Relaxed point defects in Dy5Si2BO13 (P21/m)

Each is one defect in a periodic cell, named by the atoms that it adds and removes. Nearby atoms may have rearranged, and its site needn't be the most stable one. Unless it was free, the lattice is the bulk crystal's, which may come from another functional.

O in place of one Dy atom (B6Dy29O79Si12, charge -5), loosely relaxed in r2SCAN:
126
Lattice="-9.1554 -6.7213 -0.0571 4.5052 -6.7213 -7.9761 4.6501 -6.7213 8.0333" pbc="T T T"
Dy 2.343 -8.392 -7.889
O -2.486 -10.51 -6.093
O -2.567 -13.093 -6.029
Dy -0.09 -10.099 -5.578
O 3.824 -9.732 -5.513
O 1.509 -8.46 -5.475
O 3.809 -7.228 -5.52
Si -2.69 -11.774 -5.066
O 1.506 -11.729 -4.805
Si 3.026 -8.471 -4.841
O 1.54 -5.292 -4.651
O -4.059 -11.629 -4.27
O -1.295 -11.797 -4.217
O -0.962 -8.449 -4.201
O -0.749 -15.159 -4.04
O 5.768 -8.55 -3.819
O -3.609 -8.535 -3.797
O -6.484 -9.685 -3.729
Si 1.522 -11.734 -3.174
O 2.936 -8.629 -3.246
Si -2.133 -8.459 -3.099
Si -2.027 -15.141 -3.026
Si 1.485 -5.194 -3.018
O 0.715 -13.076 -2.77
O 0.653 -10.478 -2.649
O 0.565 -6.492 -2.599
O 0.546 -3.923 -2.597
O 2.996 -11.732 -2.505
Dy -4.7 -10.386 -2.487
Dy 4.637 -13.367 -2.369
Dy -4.61 -6.751 -2.431
Dy 4.597 -9.888 -2.272
O 2.846 -5.248 -2.174
Dy -7.819 -8.471 -2.092
O -2.174 -7.13 -2.141
O -2.085 -16.433 -1.992
Dy 1.182 -15.104 -1.951
O -1.871 -13.929 -1.976
O -1.986 -9.674 -2.045
Dy -1.233 -11.826 -1.814
Dy -1.231 -5.079 -1.791
Dy -1.146 -18.458 -1.712
Dy 1.198 -8.47 -1.742
O -3.504 -11.657 -1.167
O -3.707 -5.005 -1.227
O 5.383 -11.727 -1.053
O -4.319 -8.548 -1.069
O 4.93 -15.127 -0.98
O 2.86 -16.317 -0.761
O 2.89 -13.888 -0.72
O -6.389 -9.648 -0.698
O -6.277 -7.229 -0.719
O 2.825 -9.74 -0.619
O 4.841 -8.46 -0.595
B 3.616 -15.129 -0.272
B -5.568 -8.476 -0.276
O 0.105 -15.129 -0.178
O 2.536 -7.437 -0.239
O 0.016 -1.707 -0.161
O 0.049 -11.866 -0.053
Dy 2.269 -11.814 -0.002
O -0.124 -8.558 0.01
Dy -2.297 -8.463 -0.009
B 3.537 -8.548 0.009
Dy 2.279 -5.157 0.032
O 0.046 -5.136 0.008
O 0.045 -18.426 0.107
Dy -2.105 -15.106 0.133
B -3.46 -11.742 0.237
B -3.543 -5.05 0.21
B 5.597 -11.762 0.385
O -2.728 -12.932 0.73
O -2.789 -6.284 0.653
O -2.785 -3.854 0.688
O 6.317 -13.012 0.798
O -4.806 -11.766 0.931
O 6.384 -10.608 0.879
O -2.766 -10.51 0.853
O -4.84 -5.084 0.931
O 4.306 -11.727 1.145
O 3.81 -15.147 1.157
O -5.303 -8.453 1.167
O 3.629 -8.652 1.5
Dy 1.165 -15.164 1.698
Dy 1.253 -8.419 1.727
Dy 1.171 -1.732 1.721
Dy -1.053 -11.807 1.841
Dy -1.143 -5.07 1.789
O 1.737 -10.641 1.946
Dy -1.105 -18.46 1.964
O 2.145 -13.139 2.087
O 2.108 -3.791 2.063
O -0.693 -16.266 2.162
O 2.128 -6.341 2.151
O -0.621 -13.906 2.326
O -2.966 -15.056 2.352
Dy 4.628 -6.767 2.399
Dy 4.58 -13.486 2.513
Dy -4.475 -10.125 2.516
O -0.609 -7.129 2.542
Dy -4.575 -6.747 2.479
O -2.938 -8.364 2.58
Dy 4.883 -10.127 2.722
O -0.677 -9.751 2.82
Si 1.976 -11.816 3.029
Si 2.064 -5.033 3.12
Si -1.494 -15.138 3.184
Si -1.427 -8.374 3.17
O -2.978 -11.887 3.252
O -5.639 -11.773 3.801
O 3.397 -11.681 3.799
O 0.755 -11.863 4.075
O 0.83 -5.008 4.14
O 1.361 -8.387 4.161
O 4.111 -8.344 4.19
O -1.719 -14.087 4.504
O -1.381 -8.256 4.786
Si -2.952 -11.818 4.872
Si 2.733 -8.37 5.035
O -3.77 -10.432 5.234
Dy 0.099 -10.053 5.488
O -1.496 -11.663 5.584
O -3.807 -12.936 5.671
O 2.595 -9.675 6.006
O 2.576 -7.072 6.023
Dy -2.261 -11.795 7.89

O in place of one Dy atom (B6Dy29O79Si12, charge -2, atomic moments summing to 0.9 μB), loosely relaxed in r2SCAN:
126
Lattice="-9.1554 -6.7213 -0.0571 4.5052 -6.7213 -7.9761 4.6501 -6.7213 8.0333" pbc="T T T"
Dy 2.295 -8.396 -7.942
O -2.508 -13.12 -5.844
O -2.486 -10.374 -5.753
Dy -0.107 -10.103 -5.582
O 1.54 -8.414 -5.5
O 3.836 -7.129 -5.354
O 3.847 -9.734 -5.266
Si -2.57 -11.775 -4.959
O 1.517 -11.819 -4.762
Si 3.015 -8.422 -4.822
O 1.499 -5.068 -4.754
O -1.126 -11.808 -4.177
O -0.76 -15.11 -4.082
O -0.758 -8.347 -4.052
O -3.848 -11.793 -3.958
O -3.445 -15.124 -3.803
O -3.457 -8.317 -3.775
O 3.003 -8.368 -3.201
Si -1.994 -15.098 -3.064
Si 1.508 -11.771 -3.145
Si 1.49 -5.024 -3.126
Si -2.008 -8.369 -3.043
O 0.697 -3.699 -2.657
O 0.712 -10.452 -2.626
O 0.687 -6.304 -2.559
Dy -4.566 -13.439 -2.483
O 0.726 -13.029 -2.492
O 3.014 -11.735 -2.518
Dy -4.567 -10.074 -2.522
Dy 4.566 -10.07 -2.458
O 3.001 -5.052 -2.541
Dy 4.566 -13.443 -2.413
Dy -4.641 -6.703 -2.334
O -2.043 -16.387 -2.061
O -2.044 -9.691 -2.08
O -2.056 -13.829 -2.041
Dy 7.928 -11.752 -1.96
O -2.005 -7.131 -1.982
Dy 1.186 -15.16 -1.805
Dy -1.158 -11.757 -1.794
Dy -7.954 -8.356 -1.837
Dy 1.151 -8.393 -1.828
Dy -1.197 -5.025 -1.763
O -3.717 -11.758 -1.217
O 5.496 -11.734 -1.156
O -3.65 -5.01 -1.225
O -4.233 -8.474 -0.975
O 4.886 -8.418 -0.954
O 4.916 -15.078 -0.928
O 2.834 -16.199 -0.781
O -6.275 -9.729 -0.813
O -6.309 -7.338 -0.796
O 2.887 -13.811 -0.716
O 2.822 -9.612 -0.719
O 2.844 -7.188 -0.715
B 3.574 -15.072 -0.254
B -5.577 -8.492 -0.308
B 3.578 -8.41 -0.242
Dy 2.243 -11.753 -0.052
Dy 2.27 -5.058 -0.055
O -0.191 -19.204 -0.026
O -0.117 -17.831 -0.026
Dy -2.213 -15.117 0.038
O -0.019 -15.11 0.001
O 0.043 -11.721 0.036
Dy -2.202 -8.407 0.043
O 0.014 -8.429 -0.001
O 0.07 -5.05 0
O -0.013 -1.738 0.017
B -3.536 -11.763 0.225
B -3.514 -5.016 0.232
B 5.636 -11.743 0.293
O -2.793 -12.99 0.687
O -2.773 -10.566 0.702
O -2.739 -6.252 0.661
O -2.703 -3.809 0.674
O 6.357 -12.965 0.794
O 6.384 -10.545 0.806
O -4.839 -11.764 0.952
O 4.317 -11.735 0.983
O -4.759 -5.001 0.953
O -5.438 -8.497 1.149
O 3.726 -15.094 1.203
O 3.75 -8.414 1.198
Dy -7.915 -8.357 1.738
Dy 1.237 -15.166 1.802
Dy 1.208 -8.424 1.816
Dy -1.136 -5.031 1.804
Dy -1.124 -11.771 1.852
O 2.093 -13.051 2.036
Dy 7.982 -11.775 2.028
O 2.083 -6.346 2.029
O 2.02 -3.774 2.002
O 2.095 -10.49 2.056
Dy -4.62 -6.705 2.294
Dy -4.527 -13.448 2.419
Dy -4.494 -10.078 2.444
O -2.959 -8.377 2.437
O -2.961 -15.144 2.491
O -0.667 -13.867 2.529
Dy 4.586 -13.454 2.454
Dy 4.592 -10.082 2.497
O -0.682 -9.682 2.594
O -0.635 -7.096 2.58
O -0.652 -16.453 2.701
Si 2.018 -5.046 3.002
Si -1.469 -15.122 3.145
Si 2.029 -11.78 3.065
Si -1.481 -8.371 3.117
O -3.01 -11.8 3.17
O -5.686 -11.747 3.686
O 3.48 -11.779 3.812
O 3.806 -8.398 3.894
O 0.796 -11.776 4.076
O 0.856 -5.057 4.105
O 1.157 -8.441 4.241
O -1.514 -8.336 4.731
O -1.49 -15.093 4.758
Si -2.979 -11.778 4.814
Si 2.612 -8.414 4.966
O -3.828 -10.459 5.233
O -3.848 -13.07 5.276
O -1.467 -11.776 5.313
Dy -0.021 -10.097 5.647
O 2.572 -7.1 5.935
O 2.637 -9.657 6.007

O in place of one Dy atom (B6Dy29O79Si12, charge -4, atomic moments summing to 0.9 μB), loosely relaxed in r2SCAN:
126
Lattice="-9.1554 -6.7213 -0.0571 4.5052 -6.7213 -7.9761 4.6501 -6.7213 8.0333" pbc="T T T"
Dy 2.307 -8.403 -7.89
O -2.482 -10.502 -6.086
O -2.591 -13.078 -6.041
Dy -0.088 -10.103 -5.572
O 3.824 -9.739 -5.502
O 1.508 -8.459 -5.479
O 3.804 -7.227 -5.503
Si -2.692 -11.769 -5.063
O 1.512 -11.741 -4.806
Si 3.023 -8.478 -4.839
O 1.58 -5.163 -4.656
O -4.055 -11.616 -4.258
O -1.291 -11.81 -4.225
O -0.942 -8.445 -4.185
O -0.751 -15.154 -4.048
O -3.6 -8.494 -3.792
O 5.765 -8.541 -3.827
O -6.371 -9.479 -3.591
Si 1.525 -11.733 -3.176
O 2.929 -8.636 -3.246
Si -2.124 -8.456 -3.097
Si -2.027 -15.139 -3.038
Si 1.499 -5.163 -3.024
O 0.713 -13.067 -2.752
O 0.648 -10.475 -2.663
O 0.592 -6.474 -2.655
O 0.574 -3.889 -2.586
O 2.995 -11.733 -2.499
Dy 4.627 -13.377 -2.377
Dy -4.587 -10.395 -2.434
Dy -4.571 -6.759 -2.387
Dy 4.588 -9.9 -2.292
O 2.874 -5.183 -2.201
O -2.036 -9.7 -2.065
O -2.148 -7.143 -2.112
O -2.097 -16.433 -2.008
O -1.857 -13.937 -1.975
Dy -7.912 -8.455 -1.988
Dy 1.172 -15.092 -1.931
Dy -1.209 -11.831 -1.822
Dy 1.193 -8.464 -1.763
Dy -1.222 -5.071 -1.799
Dy 7.979 -11.74 -1.664
O -3.704 -5.01 -1.229
O -3.469 -11.704 -1.144
O 5.394 -11.743 -1.069
O 4.917 -15.137 -0.986
O -4.314 -8.55 -1.032
O 2.851 -16.328 -0.759
O 2.874 -13.898 -0.715
O -6.408 -9.638 -0.674
O -6.28 -7.229 -0.733
O 2.813 -9.73 -0.628
O 4.829 -8.451 -0.634
B 3.608 -15.136 -0.272
B -5.582 -8.476 -0.262
O 2.529 -7.417 -0.279
O 0.084 -15.139 -0.152
O -0.007 -1.7 -0.121
O 0.05 -11.863 -0.041
Dy 2.267 -11.813 -0.009
O -0.122 -8.581 -0.004
Dy -2.284 -8.461 0.017
B 3.525 -8.525 -0.03
O 0.049 -5.144 -0.008
Dy 2.282 -5.147 0.028
O 0.049 -18.42 0.073
Dy -2.147 -15.118 0.086
B -3.541 -5.053 0.213
B -3.45 -11.768 0.26
B 5.601 -11.769 0.366
O -2.791 -6.287 0.653
O -2.784 -3.858 0.689
O -2.736 -12.961 0.769
O 6.323 -13.014 0.802
O 6.38 -10.608 0.848
O -4.803 -11.772 0.932
O -2.759 -10.528 0.863
O -4.839 -5.085 0.93
O 4.305 -11.745 1.121
O 3.808 -15.145 1.162
O -5.334 -8.444 1.182
O 3.627 -8.616 1.462
Dy 1.184 -15.169 1.697
Dy 1.25 -8.416 1.713
Dy -1.059 -11.792 1.841
Dy -1.139 -5.076 1.783
Dy 1.18 -1.735 1.764
Dy -1.094 -18.492 1.918
O 1.782 -10.63 1.968
O 2.149 -13.141 2.085
O 2.129 -6.348 2.142
O 2.113 -3.797 2.068
O -0.692 -16.305 2.21
O -0.612 -13.897 2.345
O -2.967 -15.097 2.366
Dy 4.628 -6.767 2.415
Dy 4.598 -13.483 2.521
Dy -4.485 -10.124 2.511
O -0.613 -7.149 2.518
Dy -4.569 -6.749 2.474
Dy 4.798 -10.123 2.647
O -2.938 -8.377 2.557
O -0.678 -9.767 2.839
Si 1.986 -11.826 3.036
Si -1.473 -15.126 3.107
Si 2.062 -5.044 3.118
Si -1.433 -8.383 3.166
O -2.972 -11.916 3.266
O -5.642 -11.78 3.802
O 3.417 -11.698 3.798
O 0.771 -11.878 4.088
O 0.823 -5.022 4.131
O 1.339 -8.391 4.161
O 4.087 -8.35 4.172
O -1.734 -14.165 4.513
O -1.401 -8.254 4.78
Si -2.978 -11.793 4.88
Si 2.715 -8.376 5.026
O -3.778 -10.413 5.228
Dy 0.085 -10.059 5.473
O -1.5 -11.703 5.557
O -3.816 -12.935 5.662
O 2.596 -9.681 6
O 2.574 -7.085 6.024
Dy -2.256 -11.791 7.893

O in place of one Si atom (B6Dy30O79Si11, charge +2), loosely relaxed in r2SCAN:
126
Lattice="-9.1554 -6.7213 -0.0571 4.5052 -6.7213 -7.9761 4.6501 -6.7213 8.0333" pbc="T T T"
Dy 2.23 -8.424 -7.959
O -1.969 -9.744 -6.269
O 1.525 -8.343 -5.518
O 3.885 -7.108 -5.351
Dy 0.06 -10.115 -5.34
O 3.756 -9.717 -5.336
O -2.693 -11.744 -4.919
Si 3.002 -8.37 -4.829
O 1.533 -5.077 -4.773
O 1.573 -11.782 -4.73
O -1.378 -11.751 -4.243
O -0.768 -15.162 -4.026
O -0.725 -8.323 -4.015
O -3.723 -11.752 -3.946
O 5.677 -8.473 -3.765
O -3.442 -8.356 -3.814
O 2.976 -8.377 -3.212
Si -2.048 -15.158 -3.055
Si 1.479 -11.774 -3.108
Si 1.54 -5.021 -3.146
Si -2.008 -8.353 -3.047
O 0.564 -13.065 -2.751
O 0.609 -10.453 -2.751
O 0.701 -3.724 -2.663
O 0.723 -6.3 -2.577
Dy -4.562 -13.465 -2.506
Dy -4.517 -10.052 -2.509
Dy -4.591 -6.703 -2.499
O 3.053 -5.003 -2.542
Dy 4.568 -13.435 -2.397
O 2.913 -11.797 -2.369
Dy 4.529 -10.097 -2.428
O -2.13 -13.853 -2.07
O -2.071 -16.432 -2.033
O -2.088 -9.647 -2.045
O -2.082 -7.077 -2.021
Dy 1.046 -15.134 -1.88
Dy 1.094 -1.669 -1.86
Dy -1.279 -11.762 -1.775
Dy 1.128 -8.389 -1.818
Dy -1.155 -5.012 -1.79
Dy 8.006 -11.777 -1.675
O 5.416 -11.755 -1.153
O -3.735 -11.75 -1.212
O -3.898 -5.017 -1.14
O 4.832 -8.419 -0.973
O 2.768 -16.386 -0.868
O 4.782 -15.118 -0.887
O -4.34 -8.415 -0.925
O -6.344 -7.134 -0.909
O 2.777 -9.618 -0.705
O -6.44 -9.54 -0.672
O 2.798 -7.189 -0.69
O 2.688 -13.983 -0.618
B 3.431 -15.212 -0.359
B -5.692 -8.32 -0.403
B 3.538 -8.408 -0.236
O -0.112 -15.088 -0.06
Dy -6.723 -5.044 -0.085
O -0.099 -1.695 -0.057
Dy -2.298 -15.134 0.023
O 0.051 -11.797 -0.022
Dy 2.262 -11.749 0.015
O -0.041 -8.465 -0.007
Dy -2.236 -8.368 0.046
O 0.081 -4.993 0.005
Dy 2.28 -5.049 -0.037
O 0.219 -18.455 0.075
B -3.557 -11.748 0.237
B 5.634 -11.764 0.287
B -3.575 -5.029 0.286
O -2.821 -12.978 0.688
O 6.406 -12.967 0.735
O -2.779 -10.549 0.695
O -2.788 -6.242 0.695
O -2.783 -3.83 0.712
O 6.392 -10.561 0.753
O 4.333 -11.78 1.025
O -4.852 -11.724 0.971
O -4.815 -5.034 1.108
O 3.56 -15.366 1.213
O 3.747 -8.425 1.204
O -5.605 -8.164 1.173
O -6.49 -7.052 1.695
Dy -1.085 -18.478 1.813
Dy 1.042 -14.936 1.759
Dy -1.169 -11.747 1.796
Dy 1.181 -8.413 1.791
Dy -1.132 -5.076 1.788
Dy 1.05 -1.882 1.764
O 2.071 -6.351 2.03
O 2.115 -13.023 2.073
O 2.082 -10.47 2.074
O 2.094 -3.799 2.079
O -2.975 -15.138 2.499
Dy 4.615 -10.078 2.504
O -3.002 -8.458 2.484
O -0.707 -7.181 2.482
Dy 4.577 -6.741 2.47
O -0.627 -16.392 2.598
Dy 4.645 -13.388 2.554
Dy -4.544 -10.147 2.57
Dy -4.466 -6.689 2.63
O -0.721 -13.785 2.692
O -0.689 -9.766 2.767
Si 2.056 -11.745 3.088
Si -1.508 -8.418 3.147
Si 1.991 -5.095 3.07
Si -1.498 -15.137 3.168
O -3.039 -11.807 3.185
O 3.508 -11.753 3.823
O 3.411 -5.101 3.862
O 3.864 -8.399 3.981
O 0.696 -5.087 4.026
O 0.845 -11.769 4.129
O 1.167 -8.35 4.222
O -1.494 -15.185 4.785
Si -3.029 -11.78 4.812
O -1.54 -8.275 4.763
Si 2.608 -8.389 4.981
O -3.865 -10.452 5.23
O -3.862 -13.047 5.366
O -1.54 -11.761 5.436
Dy 0.03 -10.077 5.478
O 2.523 -9.696 5.963
O 2.553 -7.119 6.009

O in place of one Si atom (B6Dy30O79Si11, charge -2), loosely relaxed in r2SCAN:
126
Lattice="-9.1554 -6.7213 -0.0571 4.5052 -6.7213 -7.9761 4.6501 -6.7213 8.0333" pbc="T T T"
Dy 2.202 -8.381 -7.911
O -2.41 -10.286 -6.246
Dy -5.654 -11.672 -6.021
O -2.348 -13.164 -5.873
Dy -0.279 -10.109 -5.646
O 1.556 -8.428 -5.452
O 3.85 -9.739 -5.342
O 3.934 -7.163 -5.296
O 1.455 -11.794 -4.793
Si 3.042 -8.441 -4.812
O 1.586 -5.018 -4.668
O -2.527 -12.408 -4.646
O -1.197 -11.953 -4.254
O -0.916 -8.437 -4.184
O -0.625 -15.206 -3.989
O -4.665 -11.506 -4.026
O -3.337 -15.224 -3.858
O -3.564 -8.448 -3.836
Si 1.485 -11.732 -3.171
O 3.047 -8.381 -3.185
Si -2.108 -8.454 -3.115
Si -1.929 -15.175 -3.041
Si 1.475 -5.126 -3.045
Dy -4.414 -13.329 -2.883
O 0.58 -6.458 -2.756
O 0.614 -10.45 -2.689
O 0.713 -13.019 -2.567
Dy -4.639 -6.72 -2.606
Dy 4.565 -13.39 -2.491
O 2.983 -11.687 -2.546
O 0.643 -3.833 -2.525
Dy -4.701 -10.149 -2.408
Dy 4.592 -10.019 -2.325
O 2.832 -5.254 -2.161
O -2.024 -13.856 -2.092
O -2.115 -9.717 -2.087
O -2.127 -7.152 -2.125
O -2.052 -16.41 -1.967
Dy 1.182 -15.099 -1.841
Dy -1.178 -11.782 -1.761
Dy 1.128 -8.429 -1.81
Dy -1.251 -5.074 -1.818
Dy 1.082 -1.711 -1.816
Dy 7.99 -11.782 -1.633
O -3.655 -11.837 -1.279
O -3.7 -5.062 -1.284
O 4.919 -15.061 -1.063
O 5.438 -11.78 -1.11
O -4.383 -8.312 -1.026
O 4.77 -8.206 -0.963
O 2.905 -16.266 -0.782
O 2.87 -13.856 -0.773
O 2.887 -9.68 -0.688
O -6.394 -9.628 -0.721
O -6.515 -7.218 -0.679
O 2.466 -7.365 -0.367
B 3.642 -15.05 -0.304
B -5.669 -8.376 -0.29
B 3.528 -8.392 -0.173
O 0 -14.967 -0.061
Dy -2.293 -8.409 -0.052
Dy 2.283 -11.781 -0.021
O 0.069 -11.715 0.018
O -0.119 -8.496 -0.048
O 0.017 -5.145 -0.007
Dy 2.224 -5.114 0.033
O -0.103 -1.766 0.005
O 0.042 -18.571 0.088
Dy 2.227 -18.337 0.083
Dy -2.223 -15.128 0.054
B -3.514 -11.82 0.176
B -3.543 -5.064 0.16
B 5.63 -11.776 0.345
O -2.819 -10.555 0.64
O -2.763 -6.261 0.637
O -2.812 -3.839 0.638
O -2.71 -12.965 0.697
O 6.395 -12.964 0.824
O 6.33 -10.53 0.796
O -4.821 -11.835 0.901
O -4.828 -5.114 0.868
O 3.92 -15.007 1.112
O 4.32 -11.792 1.063
O -5.428 -8.416 1.154
O 3.805 -8.431 1.265
Dy -7.957 -8.445 1.692
Dy 1.248 -8.355 1.682
Dy 1.226 -15.156 1.793
Dy -1.123 -11.711 1.83
Dy -1.186 -5.022 1.781
O 2.048 -13.027 2.035
O 2.096 -10.449 2.019
O 2.078 -3.777 2.033
O 2.146 -6.328 2.176
O -0.745 -16.138 2.276
Dy -4.537 -10.086 2.338
O -2.917 -8.413 2.384
Dy -4.514 -6.748 2.372
O -3.012 -15.038 2.499
Dy 4.647 -10.085 2.505
Dy 4.672 -13.448 2.561
O -0.612 -9.679 2.608
O -0.634 -7.063 2.578
Dy 4.595 -6.712 2.569
O -0.786 -13.616 2.961
Si 2.044 -11.731 3.024
Si -1.442 -8.377 3.077
Si 2.06 -5 3.115
Si -1.528 -15.04 3.153
O -3.007 -11.6 3.237
O -5.646 -11.655 3.788
O 3.476 -11.739 3.794
O 3.918 -8.438 4.015
O 0.829 -11.708 4.064
O 0.839 -4.98 4.141
O 1.226 -8.354 4.189
O -1.505 -8.357 4.697
O -1.574 -15.303 4.753
Si -3.004 -11.747 4.862
Si 2.641 -8.404 4.986
O -3.805 -13.109 5.225
O -1.505 -11.757 5.477
Dy 0.075 -10.065 5.502
O -3.797 -10.534 5.586
O 2.553 -9.702 5.967
O 2.645 -7.12 5.994

O in place of one Si atom (B6Dy30O79Si11, charge -4), loosely relaxed in r2SCAN:
126
Lattice="-9.1554 -6.7213 -0.0571 4.5052 -6.7213 -7.9761 4.6501 -6.7213 8.0333" pbc="T T T"
Dy 2.266 -8.387 -7.89
Dy -2.415 -11.777 -7.847
O -2.395 -13.425 -6.363
O -2.59 -10.378 -6.217
Dy -5.674 -11.9 -6.079
O 3.627 -7.493 -5.793
O 1.382 -8.648 -5.556
Dy -0.562 -10.143 -5.305
O 3.685 -9.956 -4.977
Si 2.848 -8.566 -4.857
O 1.397 -11.93 -4.779
O 1.548 -5.153 -4.654
O -0.86 -15.117 -4.154
O -4.568 -12.155 -4.176
O -1.296 -12.053 -4.125
O -3.26 -8.401 -3.869
O -0.627 -8.164 -3.913
O 5.61 -8.386 -3.779
O -2.053 -10.87 -3.709
O 2.846 -8.207 -3.272
Si 1.453 -11.805 -3.173
Si -2.085 -15.101 -3.112
Dy -4.347 -10.295 -3.106
Si -1.918 -8.234 -2.954
Si 1.471 -4.981 -3.032
O 0.664 -10.459 -2.734
O 0.618 -3.624 -2.738
Dy 4.496 -10.079 -2.561
O 2.963 -11.776 -2.544
Dy -4.581 -6.768 -2.517
Dy 4.572 -13.433 -2.381
O 0.688 -13.037 -2.448
Dy 4.466 -6.689 -2.408
O 0.655 -6.189 -2.326
O 2.897 -4.853 -2.249
O -2.099 -16.422 -2.132
O -2.093 -13.881 -2.035
O -2.203 -6.922 -2.041
Dy -7.914 -8.365 -1.868
Dy 1.153 -15.129 -1.83
Dy -1.215 -11.729 -1.81
O -1.683 -9.367 -1.815
Dy 0.998 -8.386 -1.767
Dy 7.969 -11.753 -1.731
Dy -1.23 -4.912 -1.616
O -3.611 -11.708 -1.313
O -4.33 -8.735 -1.324
O -3.81 -5.016 -1.248
O 5.4 -11.717 -1.133
O 4.803 -8.499 -0.988
O 4.868 -15.123 -0.913
O -6.075 -7.179 -0.887
O 2.806 -16.301 -0.76
O 2.813 -13.887 -0.694
O 2.699 -9.616 -0.727
O 2.793 -7.207 -0.673
O -6.596 -9.454 -0.422
B -5.482 -8.482 -0.404
B 3.514 -8.446 -0.253
B 3.545 -15.13 -0.225
O -0.098 -1.771 -0.159
O -0.087 -15.155 -0.058
O -0.012 -18.53 0.006
Dy -2.289 -15.164 -0.037
Dy 2.241 -11.761 -0.041
O 0.068 -11.675 0.049
Dy 2.252 -4.992 -0.016
Dy -2.457 -8.416 0.054
O -0.083 -8.276 0.12
O 0.098 -4.94 0.149
B -3.502 -11.744 0.155
B -3.522 -4.991 0.18
B 5.598 -11.726 0.317
O -2.509 -3.924 0.419
O -2.8 -13.001 0.634
O -2.865 -6.27 0.648
O -2.726 -10.594 0.703
O 6.284 -12.975 0.785
O 6.366 -10.552 0.808
O -4.816 -11.733 0.866
O -4.862 -8.482 0.932
O 4.284 -11.705 1.032
O -4.752 -4.841 0.971
O 3.672 -15.095 1.227
O 3.738 -8.459 1.194
Dy 1.22 -15.158 1.708
Dy 1.133 -1.751 1.692
Dy -1.102 -11.754 1.844
Dy 1.201 -8.38 1.816
Dy -1.231 -5.116 1.851
O 2.081 -13.02 2.007
O 2.123 -6.312 2.04
O 2.097 -10.45 2.08
O 2.175 -3.725 2.165
Dy -4.55 -13.448 2.322
Dy -4.761 -6.724 2.272
O -2.958 -15.125 2.434
Dy 4.615 -13.467 2.424
Dy -4.498 -10.087 2.455
O -0.659 -13.827 2.612
Dy 4.623 -10.102 2.562
O -2.957 -8.412 2.578
O -0.624 -16.43 2.657
O -0.656 -9.712 2.721
O -0.648 -7.098 2.674
Si 2.046 -11.765 3.05
Si -1.481 -15.125 3.103
Si 2.093 -5.061 3.089
O -3.004 -11.833 3.185
Si -1.472 -8.388 3.188
O -5.609 -11.848 3.749
O 3.477 -11.788 3.817
O 3.846 -8.322 3.917
O 0.772 -11.767 4.018
O 0.896 -5.091 4.146
O 1.182 -8.31 4.216
O -1.489 -15.17 4.71
Si -3.002 -11.762 4.819
O -1.48 -8.349 4.809
Si 2.626 -8.347 4.962
O -3.83 -10.428 5.244
O -3.801 -13.028 5.428
O -1.501 -11.741 5.389
Dy 0.043 -10.082 5.53
O 2.526 -9.67 5.888
O 2.575 -7.091 6.005
